Relaxed structures from a DFT study of an adlayer of atomic Cl on Al/Ru-terminated RuAl(110)

They can include metastable forms and reference structures, such as a clean host or a free molecule. Learned potentials proposed many of the starting structures, and made any amorphous part.

A slab (Al32ClRu32), relaxed in rev-vdW-DF2 with the first 32 atoms held:
65
Lattice="10.3674 0 0 -3.4558 9.7744 0 0 0 22.5" pbc="T T F"
Ru 0.864 1.222 6
Al 3.456 1.222 6
Ru 6.048 1.222 6
Al 8.639 1.222 6
Al 0 3.665 6
Ru 2.592 3.665 6
Al 5.184 3.665 6
Ru 7.776 3.665 6
Ru -0.864 6.109 6
Al 1.728 6.109 6
Ru 4.32 6.109 6
Al 6.912 6.109 6
Al -1.728 8.553 6
Ru 0.864 8.553 6
Al 3.456 8.553 6
Ru 6.048 8.553 6
Al 0 0 8.116
Ru 2.592 0 8.116
Al 5.184 0 8.116
Ru 7.776 0 8.116
Ru -0.864 2.444 8.116
Al 1.728 2.444 8.116
Ru 4.32 2.444 8.116
Al 6.912 2.444 8.116
Al -1.728 4.887 8.116
Ru 0.864 4.887 8.116
Al 3.456 4.887 8.116
Ru 6.048 4.887 8.116
Ru -2.592 7.331 8.116
Al 0 7.331 8.116
Ru 2.592 7.331 8.116
Al 5.184 7.331 8.116
Ru 0.857 1.222 10.22
Al 3.454 1.222 10.206
Ru 6.046 1.218 10.206
Al -0.009 3.654 10.208
Ru 2.588 3.665 10.216
Al 5.181 3.668 10.207
Ru 7.779 3.668 10.206
Ru -0.856 6.109 10.206
Al 1.731 6.107 10.212
Ru 4.319 6.112 10.216
Al 6.91 6.11 10.206
Al -1.724 8.55 10.207
Ru 0.867 8.546 10.206
Al 3.464 8.565 10.208
Ru 6.045 8.56 10.22
Al 8.631 1.227 10.26
Al 5.192 0.02 12.334
Al 1.724 2.424 12.344
Ru 4.301 2.452 12.296
Al 6.864 2.477 12.292
Ru 0.843 4.866 12.288
Ru 6.034 4.903 12.296
Al 8.623 4.872 12.335
Ru -2.568 7.305 12.295
Al 0.025 7.313 12.338
Al 5.2 7.341 12.344
Ru 2.605 7.358 12.288
Al -3.377 9.719 12.319
Ru -0.832 9.761 12.295
Ru 7.743 0.021 12.384
Ru 9.472 2.468 12.384
Al 3.432 4.904 12.355
Cl 9.199 0.826 14.23

A slab (Al32ClRu32), relaxed in rev-vdW-DF2 with the first 32 atoms held:
65
Lattice="10.3674 0 0 -3.4558 9.7744 0 0 0 22.5" pbc="T T F"
Ru 0.864 1.222 6
Al 3.456 1.222 6
Ru 6.048 1.222 6
Al 8.639 1.222 6
Al 0 3.665 6
Ru 2.592 3.665 6
Al 5.184 3.665 6
Ru 7.776 3.665 6
Ru -0.864 6.109 6
Al 1.728 6.109 6
Ru 4.32 6.109 6
Al 6.912 6.109 6
Al -1.728 8.553 6
Ru 0.864 8.553 6
Al 3.456 8.553 6
Ru 6.048 8.553 6
Al 0 0 8.116
Ru 2.592 0 8.116
Al 5.184 0 8.116
Ru 7.776 0 8.116
Ru -0.864 2.444 8.116
Al 1.728 2.444 8.116
Ru 4.32 2.444 8.116
Al 6.912 2.444 8.116
Al -1.728 4.887 8.116
Ru 0.864 4.887 8.116
Al 3.456 4.887 8.116
Ru 6.048 4.887 8.116
Ru -2.592 7.331 8.116
Al 0 7.331 8.116
Ru 2.592 7.331 8.116
Al 5.184 7.331 8.116
Ru 0.869 1.218 10.213
Al 3.457 1.225 10.212
Ru 6.051 1.205 10.202
Al 8.655 1.232 10.216
Al -0.004 3.648 10.216
Al 5.176 3.649 10.207
Ru 2.584 3.671 10.206
Ru -0.847 6.111 10.202
Al 1.742 6.12 10.212
Ru 4.335 6.098 10.216
Al 6.925 6.122 10.207
Al 3.45 8.536 10.212
Al -1.73 8.55 10.212
Ru 0.858 8.556 10.218
Ru 6.039 8.558 10.206
Ru 7.771 3.669 10.252
Ru 2.591 0.001 12.305
Ru 7.763 0.001 12.28
Al 10.363 0.006 12.322
Ru -0.842 2.428 12.336
Al 1.721 2.446 12.322
Ru 4.311 2.442 12.303
Al 6.867 2.431 12.324
Al -1.731 4.934 12.324
Ru 0.858 4.899 12.28
Al 3.43 4.886 12.339
Ru 5.992 4.926 12.278
Ru -2.593 7.34 12.303
Ru 2.588 7.334 12.319
Al 5.176 7.356 12.339
Al 5.181 0.005 12.351
Al -0.005 7.332 12.351
Cl 8.149 3.401 14.242

A slab (Al32ClRu32), relaxed in rev-vdW-DF2 with the first 32 atoms held:
65
Lattice="10.3674 0 0 -3.4558 9.7744 0 0 0 22.5" pbc="T T F"
Ru 0.864 1.222 6
Al 3.456 1.222 6
Ru 6.048 1.222 6
Al 8.639 1.222 6
Al 0 3.665 6
Ru 2.592 3.665 6
Al 5.184 3.665 6
Ru 7.776 3.665 6
Ru -0.864 6.109 6
Al 1.728 6.109 6
Ru 4.32 6.109 6
Al 6.912 6.109 6
Al -1.728 8.553 6
Ru 0.864 8.553 6
Al 3.456 8.553 6
Ru 6.048 8.553 6
Al 0 0 8.116
Ru 2.592 0 8.116
Al 5.184 0 8.116
Ru 7.776 0 8.116
Ru -0.864 2.444 8.116
Al 1.728 2.444 8.116
Ru 4.32 2.444 8.116
Al 6.912 2.444 8.116
Al -1.728 4.887 8.116
Ru 0.864 4.887 8.116
Al 3.456 4.887 8.116
Ru 6.048 4.887 8.116
Ru -2.592 7.331 8.116
Al 0 7.331 8.116
Ru 2.592 7.331 8.116
Al 5.184 7.331 8.116
Ru 0.857 1.227 10.206
Al 3.449 1.205 10.207
Al 8.636 1.203 10.217
Al 0.015 3.676 10.211
Ru 2.607 3.654 10.215
Al 5.197 3.678 10.207
Ru 7.793 3.667 10.202
Ru -0.869 6.112 10.218
Al 1.723 6.092 10.211
Ru 4.312 6.114 10.206
Al 6.91 6.106 10.212
Ru 0.868 8.535 10.202
Ru 6.054 8.548 10.213
Al -1.725 8.555 10.212
Al 3.472 8.562 10.217
Ru 6.043 1.225 10.251
Al 10.36 0.002 12.321
Al 1.704 2.442 12.338
Ru -0.868 2.456 12.28
Ru 4.267 2.481 12.279
Al 6.91 2.49 12.323
Ru 0.86 4.889 12.319
Al 3.45 4.91 12.338
Ru 6.047 4.896 12.303
Al 8.634 4.889 12.35
Al -0.003 7.335 12.35
Ru 2.579 7.33 12.28
Al 5.179 7.337 12.321
Ru 7.774 7.332 12.305
Ru -0.873 9.772 12.303
Al 1.683 9.76 12.322
Ru 4.342 9.759 12.338
Cl 6.431 0.953 14.244

A slab (Al32Cl3Ru32), relaxed in rev-vdW-DF2 with the first 32 atoms held:
67
Lattice="10.3674 0 0 -3.4558 9.7744 0 0 0 22.5" pbc="T T F"
Ru 0.864 1.222 6
Al 3.456 1.222 6
Ru 6.048 1.222 6
Al 8.639 1.222 6
Al 0 3.665 6
Ru 2.592 3.665 6
Al 5.184 3.665 6
Ru 7.776 3.665 6
Ru -0.864 6.109 6
Al 1.728 6.109 6
Ru 4.32 6.109 6
Al 6.912 6.109 6
Al -1.728 8.553 6
Ru 0.864 8.553 6
Al 3.456 8.553 6
Ru 6.048 8.553 6
Al 0 0 8.116
Ru 2.592 0 8.116
Al 5.184 0 8.116
Ru 7.776 0 8.116
Ru -0.864 2.444 8.116
Al 1.728 2.444 8.116
Ru 4.32 2.444 8.116
Al 6.912 2.444 8.116
Al -1.728 4.887 8.116
Ru 0.864 4.887 8.116
Al 3.456 4.887 8.116
Ru 6.048 4.887 8.116
Ru -2.592 7.331 8.116
Al 0 7.331 8.116
Ru 2.592 7.331 8.116
Al 5.184 7.331 8.116
Ru 0.852 1.213 10.216
Al 3.452 1.233 10.234
Ru 6.045 1.21 10.218
Al 8.632 1.239 10.229
Al 0 3.667 10.218
Ru 2.588 3.667 10.212
Al 5.175 3.655 10.21
Ru 7.779 3.673 10.214
Ru -0.854 6.11 10.214
Al 1.738 6.103 10.238
Ru 4.325 6.116 10.213
Al 6.911 6.108 10.186
Ru 0.863 8.548 10.224
Al 3.458 8.549 10.214
Al -1.729 8.558 10.201
Ru 6.041 8.562 10.21
Ru 2.591 0.048 12.335
Ru 7.807 0.049 12.329
Al 1.661 2.488 12.299
Al 6.843 2.482 12.304
Al 3.512 4.83 12.311
Al -1.705 4.88 12.344
Ru 6.067 4.919 12.28
Ru 2.626 7.271 12.346
Al 5.161 7.347 12.339
Ru 7.736 7.309 12.268
Al -0.097 7.392 12.312
Al -3.373 9.737 12.337
Al 1.839 9.705 12.322
Ru 4.269 2.422 12.369
Ru 9.441 2.448 12.353
Ru 0.91 4.899 12.354
Cl 4.022 0.741 14.228
Cl 1.132 6.593 14.208
Cl 9.193 0.839 14.262

A slab (Al32Cl3Ru32), relaxed in rev-vdW-DF2 with the first 32 atoms held:
67
Lattice="10.3674 0 0 -3.4558 9.7744 0 0 0 22.5" pbc="T T F"
Ru 0.864 1.222 6
Al 3.456 1.222 6
Ru 6.048 1.222 6
Al 8.639 1.222 6
Al 0 3.665 6
Ru 2.592 3.665 6
Al 5.184 3.665 6
Ru 7.776 3.665 6
Ru -0.864 6.109 6
Al 1.728 6.109 6
Ru 4.32 6.109 6
Al 6.912 6.109 6
Al -1.728 8.553 6
Ru 0.864 8.553 6
Al 3.456 8.553 6
Ru 6.048 8.553 6
Al 0 0 8.116
Ru 2.592 0 8.116
Al 5.184 0 8.116
Ru 7.776 0 8.116
Ru -0.864 2.444 8.116
Al 1.728 2.444 8.116
Ru 4.32 2.444 8.116
Al 6.912 2.444 8.116
Al -1.728 4.887 8.116
Ru 0.864 4.887 8.116
Al 3.456 4.887 8.116
Ru 6.048 4.887 8.116
Ru -2.592 7.331 8.116
Al 0 7.331 8.116
Ru 2.592 7.331 8.116
Al 5.184 7.331 8.116
Ru 0.864 1.222 10.215
Al 3.453 1.245 10.25
Ru 6.043 1.22 10.215
Al 8.635 1.212 10.2
Al -0.007 3.661 10.202
Ru 2.596 3.672 10.217
Ru 7.773 3.668 10.208
Ru -0.868 6.113 10.209
Al 1.728 6.124 10.193
Ru 4.324 6.109 10.22
Al 6.913 6.095 10.208
Ru 6.047 8.547 10.212
Al -1.726 8.573 10.21
Ru 0.856 8.557 10.205
Al 3.456 8.553 10.247
Al 5.178 3.648 10.253
Ru 2.569 0.062 12.349
Al 6.935 2.382 12.299
Ru 9.486 2.412 12.283
Al 1.671 2.512 12.306
Ru 6.075 4.823 12.345
Ru 0.81 4.948 12.267
Al 3.361 4.925 12.298
Ru -2.533 7.312 12.272
Al 5.3 7.255 12.292
Al 0.016 7.389 12.337
Al -3.425 9.752 12.342
Al 1.758 9.771 12.259
Al 8.619 4.853 12.353
Ru 2.567 7.344 12.355
Ru 4.334 9.761 12.373
Ru 4.313 2.448 12.496
Cl 4.603 4.263 14.238
Cl 4.038 8.075 14.198
Cl 4.032 0.68 14.267

A slab (Al32Cl3Ru32), relaxed in rev-vdW-DF2 with the first 32 atoms held:
67
Lattice="10.3674 0 0 -3.4558 9.7744 0 0 0 22.5" pbc="T T F"
Ru 0.864 1.222 6
Al 3.456 1.222 6
Ru 6.048 1.222 6
Al 8.639 1.222 6
Al 0 3.665 6
Ru 2.592 3.665 6
Al 5.184 3.665 6
Ru 7.776 3.665 6
Ru -0.864 6.109 6
Al 1.728 6.109 6
Ru 4.32 6.109 6
Al 6.912 6.109 6
Al -1.728 8.553 6
Ru 0.864 8.553 6
Al 3.456 8.553 6
Ru 6.048 8.553 6
Al 0 0 8.116
Ru 2.592 0 8.116
Al 5.184 0 8.116
Ru 7.776 0 8.116
Ru -0.864 2.444 8.116
Al 1.728 2.444 8.116
Ru 4.32 2.444 8.116
Al 6.912 2.444 8.116
Al -1.728 4.887 8.116
Ru 0.864 4.887 8.116
Al 3.456 4.887 8.116
Ru 6.048 4.887 8.116
Ru -2.592 7.331 8.116
Al 0 7.331 8.116
Ru 2.592 7.331 8.116
Al 5.184 7.331 8.116
Ru 0.856 1.227 10.226
Ru 6.048 1.222 10.204
Al -0.01 3.672 10.189
Ru 2.584 3.672 10.226
Al 5.176 3.655 10.201
Ru 7.777 3.666 10.203
Ru -0.864 6.107 10.203
Ru 4.316 6.111 10.218
Al 6.907 6.112 10.198
Al -1.721 8.563 10.201
Ru 0.864 8.552 10.204
Al 3.456 8.552 10.191
Ru 6.045 8.556 10.218
Al 3.456 1.222 10.252
Al 8.629 1.219 10.255
Al 1.727 6.12 10.255
Al 6.86 2.44 12.29
Al 1.631 2.513 12.295
Al 3.539 4.835 12.301
Ru 6.081 4.872 12.28
Al 8.632 4.893 12.334
Ru -2.566 7.305 12.28
Al 5.216 7.308 12.339
Al -0.014 7.38 12.29
Al -3.379 9.713 12.301
Al 1.758 9.753 12.291
Ru 4.338 2.411 12.373
Ru 9.447 2.49 12.356
Ru 0.801 4.925 12.356
Ru 2.602 7.367 12.38
Ru -0.827 9.768 12.373
Ru 4.289 9.753 12.38
Cl 9.197 0.874 14.176
Cl 2.826 1.667 14.198
Cl 2.241 5.699 14.176

A slab (Al32Cl5Ru32), relaxed in rev-vdW-DF2 with the first 32 atoms held:
69
Lattice="10.3674 0 0 -3.4558 9.7744 0 0 0 22.5" pbc="T T F"
Ru 0.864 1.222 6
Al 3.456 1.222 6
Ru 6.048 1.222 6
Al 8.639 1.222 6
Al 0 3.665 6
Ru 2.592 3.665 6
Al 5.184 3.665 6
Ru 7.776 3.665 6
Ru -0.864 6.109 6
Al 1.728 6.109 6
Ru 4.32 6.109 6
Al 6.912 6.109 6
Al -1.728 8.553 6
Ru 0.864 8.553 6
Al 3.456 8.553 6
Ru 6.048 8.553 6
Al 0 0 8.116
Ru 2.592 0 8.116
Al 5.184 0 8.116
Ru 7.776 0 8.116
Ru -0.864 2.444 8.116
Al 1.728 2.444 8.116
Ru 4.32 2.444 8.116
Al 6.912 2.444 8.116
Al -1.728 4.887 8.116
Ru 0.864 4.887 8.116
Al 3.456 4.887 8.116
Ru 6.048 4.887 8.116
Ru -2.592 7.331 8.116
Al 0 7.331 8.116
Ru 2.592 7.331 8.116
Al 5.184 7.331 8.116
Ru 0.865 1.221 10.233
Al 3.443 1.217 10.241
Ru 6.048 1.221 10.229
Al 8.654 1.227 10.241
Al -0.002 3.647 10.228
Ru 2.606 3.68 10.183
Al 5.191 3.678 10.191
Ru 7.782 3.657 10.245
Ru -0.863 6.109 10.228
Al 1.742 6.115 10.219
Ru 4.32 6.109 10.211
Al 6.899 6.103 10.219
Al 3.449 8.539 10.191
Ru 6.035 8.538 10.183
Al -1.725 8.57 10.229
Ru 0.858 8.56 10.245
Al 1.868 2.445 12.232
Al 6.773 9.772 12.232
Al 5.024 0.114 12.33
Al 7.073 2.329 12.329
Ru 4.362 2.572 12.295
Ru 0.859 4.809 12.305
Ru 5.937 4.836 12.334
Al 3.35 4.96 12.296
Al 8.483 4.971 12.298
Al 0.158 7.245 12.298
Al 5.291 7.257 12.295
Ru -2.585 7.408 12.305
Ru 2.704 7.382 12.335
Ru 4.279 9.645 12.294
Ru -0.768 2.477 12.407
Ru -0.958 9.74 12.406
Cl 0.861 1.222 14.136
Cl 5.906 3.156 14.225
Cl -0.713 4.266 14.191
Cl -1.013 7.952 14.191
Cl 2.737 9.062 14.226

A slab (Al32Cl5Ru32), relaxed in rev-vdW-DF2 with the first 32 atoms held:
69
Lattice="10.3674 0 0 -3.4558 9.7744 0 0 0 22.5" pbc="T T F"
Ru 0.864 1.222 6
Al 3.456 1.222 6
Ru 6.048 1.222 6
Al 8.639 1.222 6
Al 0 3.665 6
Ru 2.592 3.665 6
Al 5.184 3.665 6
Ru 7.776 3.665 6
Ru -0.864 6.109 6
Al 1.728 6.109 6
Ru 4.32 6.109 6
Al 6.912 6.109 6
Al -1.728 8.553 6
Ru 0.864 8.553 6
Al 3.456 8.553 6
Ru 6.048 8.553 6
Al 0 0 8.116
Ru 2.592 0 8.116
Al 5.184 0 8.116
Ru 7.776 0 8.116
Ru -0.864 2.444 8.116
Al 1.728 2.444 8.116
Ru 4.32 2.444 8.116
Al 6.912 2.444 8.116
Al -1.728 4.887 8.116
Ru 0.864 4.887 8.116
Al 3.456 4.887 8.116
Ru 6.048 4.887 8.116
Ru -2.592 7.331 8.116
Al 0 7.331 8.116
Ru 2.592 7.331 8.116
Al 5.184 7.331 8.116
Ru 0.859 1.225 10.207
Al 3.446 1.234 10.223
Ru 6.046 1.218 10.231
Al -0.014 3.639 10.216
Ru 2.581 3.669 10.215
Al 5.17 3.673 10.202
Ru 7.777 3.668 10.23
Ru -0.863 6.109 10.218
Al 1.735 6.105 10.229
Ru 4.315 6.117 10.216
Al 6.899 6.117 10.223
Al -1.732 8.555 10.206
Ru 0.864 8.552 10.219
Al 3.475 8.574 10.216
Ru 6.042 8.556 10.207
Al 8.639 1.222 10.26
Al 10.361 0.004 12.216
Al 5.058 0.123 12.315
Al 1.81 2.358 12.289
Al 6.978 2.396 12.272
Ru 4.311 2.563 12.322
Ru 0.816 4.756 12.3
Ru 5.934 4.856 12.319
Al 3.325 4.98 12.309
Al 8.484 4.964 12.313
Al 0.169 7.212 12.299
Al 5.292 7.284 12.289
Ru -2.55 7.407 12.325
Ru 2.699 7.42 12.3
Ru -0.921 9.71 12.322
Ru -0.815 2.46 12.481
Ru 4.32 9.722 12.48
Cl 5.877 3.177 14.226
Cl -0.712 4.282 14.237
Cl -0.99 8.032 14.199
Cl 2.636 9.019 14.237
Cl 9.34 0.726 14.256

A slab (Al32Cl5Ru32), relaxed in rev-vdW-DF2 with the first 32 atoms held:
69
Lattice="10.3674 0 0 -3.4558 9.7744 0 0 0 22.5" pbc="T T F"
Ru 0.864 1.222 6
Al 3.456 1.222 6
Ru 6.048 1.222 6
Al 8.639 1.222 6
Al 0 3.665 6
Ru 2.592 3.665 6
Al 5.184 3.665 6
Ru 7.776 3.665 6
Ru -0.864 6.109 6
Al 1.728 6.109 6
Ru 4.32 6.109 6
Al 6.912 6.109 6
Al -1.728 8.553 6
Ru 0.864 8.553 6
Al 3.456 8.553 6
Ru 6.048 8.553 6
Al 0 0 8.116
Ru 2.592 0 8.116
Al 5.184 0 8.116
Ru 7.776 0 8.116
Ru -0.864 2.444 8.116
Al 1.728 2.444 8.116
Ru 4.32 2.444 8.116
Al 6.912 2.444 8.116
Al -1.728 4.887 8.116
Ru 0.864 4.887 8.116
Al 3.456 4.887 8.116
Ru 6.048 4.887 8.116
Ru -2.592 7.331 8.116
Al 0 7.331 8.116
Ru 2.592 7.331 8.116
Al 5.184 7.331 8.116
Ru 0.869 1.226 10.211
Al 3.472 1.234 10.221
Ru 6.054 1.212 10.218
Al 8.67 1.238 10.231
Ru 2.593 3.667 10.219
Al 5.183 3.654 10.245
Ru 7.778 3.662 10.22
Ru -0.863 6.114 10.22
Al 1.711 6.083 10.22
Ru 4.317 6.108 10.204
Al 6.902 6.09 10.179
Ru 0.871 8.545 10.209
Al 3.477 8.545 10.219
Ru 6.053 8.549 10.215
Al -1.724 8.563 10.208
Al -0.005 3.669 10.262
Al 1.748 2.444 12.234
Al 3.42 4.879 12.244
Ru 7.891 0.022 12.305
Ru 2.642 0.064 12.311
Al 6.876 2.483 12.26
Al 8.602 4.897 12.3
Ru 2.544 7.253 12.29
Ru 7.668 7.298 12.255
Al -0.162 7.396 12.302
Al 5.082 7.358 12.329
Al 1.89 9.695 12.283
Al -3.346 9.761 12.309
Ru 6.048 4.908 12.356
Ru 4.31 2.417 12.454
Ru 9.5 2.448 12.488
Ru 0.843 4.93 12.476
Cl 4.176 0.608 14.206
Cl 7.862 1.603 14.241
Cl 0.757 3.191 14.247
Cl 4.576 4.167 14.23
Cl 1.07 6.755 14.234

A slab (Al32Cl5Ru32), relaxed in rev-vdW-DF2 with the first 32 atoms held:
69
Lattice="10.3674 0 0 -3.4558 9.7744 0 0 0 22.5" pbc="T T F"
Ru 0.864 1.222 6
Al 3.456 1.222 6
Ru 6.048 1.222 6
Al 8.639 1.222 6
Al 0 3.665 6
Ru 2.592 3.665 6
Al 5.184 3.665 6
Ru 7.776 3.665 6
Ru -0.864 6.109 6
Al 1.728 6.109 6
Ru 4.32 6.109 6
Al 6.912 6.109 6
Al -1.728 8.553 6
Ru 0.864 8.553 6
Al 3.456 8.553 6
Ru 6.048 8.553 6
Al 0 0 8.116
Ru 2.592 0 8.116
Al 5.184 0 8.116
Ru 7.776 0 8.116
Ru -0.864 2.444 8.116
Al 1.728 2.444 8.116
Ru 4.32 2.444 8.116
Al 6.912 2.444 8.116
Al -1.728 4.887 8.116
Ru 0.864 4.887 8.116
Al 3.456 4.887 8.116
Ru 6.048 4.887 8.116
Ru -2.592 7.331 8.116
Al 0 7.331 8.116
Ru 2.592 7.331 8.116
Al 5.184 7.331 8.116
Ru 0.869 1.213 10.249
Al 3.45 1.206 10.238
Ru 6.056 1.244 10.187
Al 8.632 1.23 10.18
Al -0.015 3.659 10.216
Ru 2.588 3.667 10.227
Al 5.185 3.678 10.225
Ru 7.777 3.68 10.225
Ru -0.887 6.084 10.193
Al 1.728 6.139 10.223
Ru 4.301 6.11 10.237
Al 6.882 6.117 10.17
Al -1.719 8.562 10.242
Ru 0.863 8.554 10.242
Al 3.449 8.554 10.247
Ru 6.057 8.564 10.229
Al 5.326 0.006 12.243
Al -0.128 7.317 12.236
Ru 7.823 0.132 12.306
Ru 4.321 2.373 12.318
Ru 9.399 2.367 12.3
Al 1.583 2.517 12.292
Al 6.806 2.524 12.308
Al 3.623 4.815 12.32
Ru 0.893 4.959 12.287
Ru 6.125 5.009 12.316
Ru 7.682 7.221 12.28
Al 5.064 7.424 12.304
Ru 2.682 0.018 12.422
Al -1.591 4.789 12.371
Ru 2.513 7.291 12.428
Al -3.312 9.648 12.364
Cl 0.847 8.531 14.145
Cl 2.745 1.809 14.187
Cl 2.389 5.471 14.217
Cl 9.393 0.796 14.27
Cl 7.583 5.663 14.315

A slab (Al32Cl6Ru32), relaxed in rev-vdW-DF2 with the first 32 atoms held:
70
Lattice="10.3674 0 0 -3.4558 9.7744 0 0 0 22.5" pbc="T T F"
Ru 0.864 1.222 6
Al 3.456 1.222 6
Ru 6.048 1.222 6
Al 8.639 1.222 6
Al 0 3.665 6
Ru 2.592 3.665 6
Al 5.184 3.665 6
Ru 7.776 3.665 6
Ru -0.864 6.109 6
Al 1.728 6.109 6
Ru 4.32 6.109 6
Al 6.912 6.109 6
Al -1.728 8.553 6
Ru 0.864 8.553 6
Al 3.456 8.553 6
Ru 6.048 8.553 6
Al 0 0 8.116
Ru 2.592 0 8.116
Al 5.184 0 8.116
Ru 7.776 0 8.116
Ru -0.864 2.444 8.116
Al 1.728 2.444 8.116
Ru 4.32 2.444 8.116
Al 6.912 2.444 8.116
Al -1.728 4.887 8.116
Ru 0.864 4.887 8.116
Al 3.456 4.887 8.116
Ru 6.048 4.887 8.116
Ru -2.592 7.331 8.116
Al 0 7.331 8.116
Ru 2.592 7.331 8.116
Al 5.184 7.331 8.116
Ru 0.861 1.227 10.222
Al 3.438 1.199 10.205
Ru 6.04 1.222 10.209
Al 8.609 1.207 10.213
Al -0.014 3.668 10.226
Ru 2.592 3.666 10.207
Al 5.198 3.663 10.226
Ru 7.776 3.665 10.223
Ru -0.856 6.109 10.209
Al 1.746 6.132 10.205
Ru 4.322 6.104 10.221
Al 6.942 6.124 10.213
Ru 0.864 8.553 10.211
Ru 6.048 8.553 10.233
Al -1.726 8.548 10.258
Al 3.453 8.557 10.258
Al 0.017 7.336 12.214
Al 1.711 9.77 12.214
Ru 4.236 2.354 12.285
Ru 9.372 2.38 12.298
Al 1.543 2.529 12.294
Al 6.767 2.504 12.301
Al -1.583 4.826 12.301
Al 3.64 4.802 12.294
Ru 0.947 4.977 12.285
Ru 6.178 4.95 12.298
Al 5.129 7.393 12.265
Al -3.401 9.712 12.266
Ru 2.612 0.044 12.45
Ru 2.571 7.287 12.449
Ru 7.756 0.056 12.472
Ru -2.572 7.274 12.472
Cl 9.438 0.756 14.24
Cl 2.699 1.856 14.219
Cl 2.484 5.476 14.219
Cl 6.112 6.575 14.24
Cl -0.97 8.079 14.223
Cl 2.696 9.026 14.223

A slab (Al32Cl6Ru32), relaxed in rev-vdW-DF2 with the first 32 atoms held:
70
Lattice="10.3674 0 0 -3.4558 9.7744 0 0 0 22.5" pbc="T T F"
Ru 0.864 1.222 6
Al 3.456 1.222 6
Ru 6.048 1.222 6
Al 8.639 1.222 6
Al 0 3.665 6
Ru 2.592 3.665 6
Al 5.184 3.665 6
Ru 7.776 3.665 6
Ru -0.864 6.109 6
Al 1.728 6.109 6
Ru 4.32 6.109 6
Al 6.912 6.109 6
Al -1.728 8.553 6
Ru 0.864 8.553 6
Al 3.456 8.553 6
Ru 6.048 8.553 6
Al 0 0 8.116
Ru 2.592 0 8.116
Al 5.184 0 8.116
Ru 7.776 0 8.116
Ru -0.864 2.444 8.116
Al 1.728 2.444 8.116
Ru 4.32 2.444 8.116
Al 6.912 2.444 8.116
Al -1.728 4.887 8.116
Ru 0.864 4.887 8.116
Al 3.456 4.887 8.116
Ru 6.048 4.887 8.116
Ru -2.592 7.331 8.116
Al 0 7.331 8.116
Ru 2.592 7.331 8.116
Al 5.184 7.331 8.116
Ru 0.853 1.207 10.213
Ru 6.036 1.228 10.245
Al 8.644 1.219 10.237
Ru 2.601 3.681 10.213
Al 5.177 3.665 10.226
Ru 7.781 3.657 10.241
Ru -0.854 6.106 10.24
Al 1.732 6.107 10.237
Ru 4.328 6.13 10.18
Al 6.91 6.111 10.205
Ru 6.031 8.538 10.18
Al -1.73 8.559 10.226
Ru 0.853 8.562 10.245
Al 3.448 8.558 10.17
Al 3.447 1.228 10.255
Al 0.004 3.663 10.26
Al 1.808 2.387 12.185
Al 3.43 5.032 12.227
Al 6.766 9.75 12.226
Al 5.004 0.127 12.34
Al 7.054 2.319 12.289
Ru 5.991 4.867 12.311
Al 8.534 4.961 12.27
Al 0.165 7.238 12.289
Al 5.292 7.254 12.287
Ru -2.592 7.391 12.312
Ru 2.716 7.426 12.298
Ru 4.272 9.626 12.297
Ru -0.788 2.445 12.394
Ru 4.336 2.564 12.394
Ru 0.888 4.815 12.393
Ru -0.972 9.719 12.393
Cl 0.755 1.117 14.138
Cl 2.656 3.801 14.137
Cl 6.014 3.188 14.186
Cl -0.805 4.235 14.196
Cl -1.001 7.93 14.186
Cl 2.699 9.088 14.25

A slab (Al32Cl6Ru32), relaxed in rev-vdW-DF2 with the first 32 atoms held:
70
Lattice="10.3674 0 0 -3.4558 9.7744 0 0 0 22.5" pbc="T T F"
Ru 0.864 1.222 6
Al 3.456 1.222 6
Ru 6.048 1.222 6
Al 8.639 1.222 6
Al 0 3.665 6
Ru 2.592 3.665 6
Al 5.184 3.665 6
Ru 7.776 3.665 6
Ru -0.864 6.109 6
Al 1.728 6.109 6
Ru 4.32 6.109 6
Al 6.912 6.109 6
Al -1.728 8.553 6
Ru 0.864 8.553 6
Al 3.456 8.553 6
Ru 6.048 8.553 6
Al 0 0 8.116
Ru 2.592 0 8.116
Al 5.184 0 8.116
Ru 7.776 0 8.116
Ru -0.864 2.444 8.116
Al 1.728 2.444 8.116
Ru 4.32 2.444 8.116
Al 6.912 2.444 8.116
Al -1.728 4.887 8.116
Ru 0.864 4.887 8.116
Al 3.456 4.887 8.116
Ru 6.048 4.887 8.116
Ru -2.592 7.331 8.116
Al 0 7.331 8.116
Ru 2.592 7.331 8.116
Al 5.184 7.331 8.116
Al 3.45 1.226 10.13
Ru 0.862 1.224 10.211
Ru 6.043 1.222 10.208
Al 8.624 1.213 10.217
Al -0.011 3.673 10.239
Ru 2.589 3.666 10.211
Al 5.192 3.674 10.247
Ru 7.771 3.666 10.22
Ru -0.866 6.113 10.22
Al 1.731 6.127 10.217
Ru 4.321 6.106 10.232
Al 6.923 6.101 10.22
Al -1.733 8.542 10.247
Ru 0.862 8.557 10.208
Ru 6.051 8.552 10.232
Al 3.451 8.556 10.26
Al 5.164 0.014 12.2
Al 6.895 2.437 12.23
Al 0.001 7.348 12.23
Ru 2.606 0.175 12.338
Ru 4.159 2.372 12.338
Ru 9.436 2.373 12.321
Al 1.6 2.534 12.338
Al -1.614 4.807 12.308
Al 3.53 4.856 12.254
Ru 0.907 4.974 12.321
Al 5.113 7.38 12.259
Al -3.402 9.715 12.255
Ru 7.775 0.04 12.453
Ru 6.132 4.91 12.46
Ru 7.782 7.243 12.46
Ru 2.554 7.318 12.453
Cl 5.6 3.134 14.155
Cl -1.088 8.337 14.155
Cl 2.674 9.106 14.201
Cl 9.44 0.684 14.258
Cl 2.501 5.534 14.258
Cl 6.099 6.684 14.263
